Relaxed structures: Fm-3m Ag(111) on R-3m RbLuO2(0001)

8 cells of Ag(111) on 6 of RbLuO2(0001), with [10-1] along [1-100]; the film is strained by +1.0% and +1.0% in the plane and −0.6% along its normal. The learned potential PET-MAD placed the film on the substrate, for up to three pairs of terminations. DFT then relaxed up to 6 Å on each side of the interface, with the rest of the substrate held and the rest of the film rigid, and the same atoms of each slab alone.

The interface (Ag40Lu18O36Rb18), relaxed in r2SCAN+rVV10:
112
Lattice="-5.0497 -2.9154 0 5.0497 -8.7463 0 0 0 44.8" pbc="T T F"
Rb 1.591 -8.802 6.581
Rb -0.092 -5.886 6.581
Rb -1.775 -2.971 6.581
O 0.036 -9.696 8.541
O 3.313 -9.748 8.461
O -1.648 -6.78 8.541
O 1.63 -6.832 8.461
O -3.331 -3.865 8.541
O -0.053 -3.917 8.461
Lu 3.375 -7.768 9.541
Lu 1.692 -4.853 9.541
Lu 0.008 -1.937 9.541
Lu 1.668 -10.697 9.645
Lu -0.016 -7.782 9.645
Lu -1.699 -4.866 9.645
O 3.34 -5.846 10.733
O 1.657 -2.93 10.733
O -0.026 -0.015 10.733
O 1.698 -8.737 10.769
O 0.015 -5.821 10.769
O -1.668 -2.906 10.769
Rb 0 -9.718 12.819
Rb -1.683 -6.803 12.819
Rb 1.683 -6.803 12.819
Rb -3.366 -3.887 12.819
Rb 0 -3.887 12.819
Rb -1.683 -0.972 12.819
O 0 -7.774 14.93
O 3.366 -7.774 14.93
O -1.683 -4.859 14.93
O 1.683 -4.859 14.93
O -3.366 -1.944 14.93
O 0 -1.944 14.93
Lu 1.683 -8.746 16.041
Lu 0 -5.831 16.041
Lu 3.366 -5.831 16.041
Lu -1.683 -2.915 16.041
Lu 1.683 -2.915 16.041
Lu 0 0 16.041
O 0 -9.718 17.152
O -1.683 -6.803 17.152
O 1.683 -6.803 17.152
O -3.366 -3.887 17.152
O 0 -3.887 17.152
O -1.683 -0.972 17.152
Rb 0 -7.774 19.263
Rb 3.366 -7.774 19.263
Rb -1.683 -4.859 19.263
Rb 1.683 -4.859 19.263
Rb -3.366 -1.944 19.263
Rb 0 -1.944 19.263
O 1.662 -8.761 21.33
O -0.022 -5.846 21.331
O -1.705 -2.931 21.33
O -1.657 -8.734 21.376
O -3.34 -5.819 21.376
O -5.023 -2.902 21.376
Lu 1.69 -6.801 22.426
Lu 0.007 -3.886 22.425
Lu -1.676 -0.971 22.423
Lu -0.012 -9.728 22.545
Lu -1.697 -6.814 22.542
Lu -3.379 -3.897 22.546
O 3.324 -7.802 23.496
O 1.639 -4.887 23.499
O -0.043 -1.971 23.496
O 0.051 -7.748 23.582
O -1.632 -4.832 23.582
O -3.313 -1.916 23.584
Rb 1.792 -8.691 25.493
Rb 0.074 -5.794 25.49
Rb -1.572 -2.858 25.495
Ag 0.669 -8.521 28.9
Ag -1.85 -7.067 28.867
Ag 3.199 -7.066 28.869
Ag 0.679 -5.607 28.915
Ag -1.848 -4.156 28.896
Ag -4.375 -2.693 28.856
Ag 0.676 -2.694 28.866
Ag -1.852 -1.234 28.896
Ag -0.171 -9.981 31.207
Ag 2.355 -8.513 31.214
Ag -0.176 -7.059 31.217
Ag -2.698 -5.605 31.208
Ag 2.361 -5.602 31.212
Ag -0.171 -4.136 31.216
Ag -2.702 -2.685 31.211
Ag -0.167 -1.227 31.205
Ag 1.508 -9.966 33.538
Ag -1.017 -8.509 33.538
Ag 4.033 -8.509 33.538
Ag 1.508 -7.051 33.538
Ag -1.017 -5.593 33.538
Ag -3.542 -4.136 33.538
Ag 1.508 -4.135 33.538
Ag -1.017 -2.678 33.538
Ag 0.667 -8.512 35.871
Ag -1.858 -7.054 35.871
Ag 3.192 -7.054 35.871
Ag 0.667 -5.596 35.871
Ag -1.858 -4.139 35.871
Ag -4.383 -2.681 35.871
Ag 0.667 -2.681 35.871
Ag -1.858 -1.223 35.871
Ag -0.175 -9.967 38.211
Ag 2.35 -8.509 38.211
Ag -0.175 -7.051 38.211
Ag -2.7 -5.594 38.211
Ag 2.35 -5.594 38.211
Ag -0.175 -4.136 38.211
Ag -2.7 -2.678 38.211
Ag -0.175 -1.22 38.211

The strained slab of Fm-3m Ag(111) alone (Ag40), relaxed in r2SCAN+rVV10:
40
Lattice="-5.0497 -2.9154 0 5.0497 -8.7463 0 0 0 22.4" pbc="T T F"
Ag 0.671 -8.521 6.532
Ag -1.852 -7.065 6.532
Ag 3.197 -7.065 6.532
Ag 0.673 -5.607 6.53
Ag -1.852 -4.147 6.532
Ag -4.379 -2.69 6.533
Ag 0.672 -2.69 6.533
Ag -1.853 -1.233 6.531
Ag -0.164 -9.982 8.872
Ag 2.359 -8.526 8.872
Ag -0.163 -7.065 8.873
Ag -2.69 -5.61 8.871
Ag 2.36 -5.609 8.872
Ag -0.165 -4.152 8.871
Ag -2.69 -2.694 8.872
Ag -0.166 -1.236 8.872
Ag 1.517 -9.981 11.198
Ag -1.007 -8.524 11.198
Ag 4.042 -8.524 11.198
Ag 1.517 -7.066 11.198
Ag -1.007 -5.608 11.198
Ag -3.532 -4.151 11.198
Ag 1.517 -4.15 11.198
Ag -1.007 -2.693 11.198
Ag 0.677 -8.527 13.53
Ag -1.848 -7.069 13.53
Ag 3.202 -7.069 13.53
Ag 0.677 -5.611 13.53
Ag -1.848 -4.154 13.53
Ag -4.373 -2.696 13.53
Ag 0.677 -2.696 13.53
Ag -1.848 -1.238 13.53
Ag -0.165 -9.982 15.87
Ag 2.36 -8.524 15.87
Ag -0.165 -7.066 15.87
Ag -2.69 -5.609 15.87
Ag 2.36 -5.609 15.87
Ag -0.165 -4.151 15.87
Ag -2.69 -2.693 15.87
Ag -0.165 -1.236 15.87
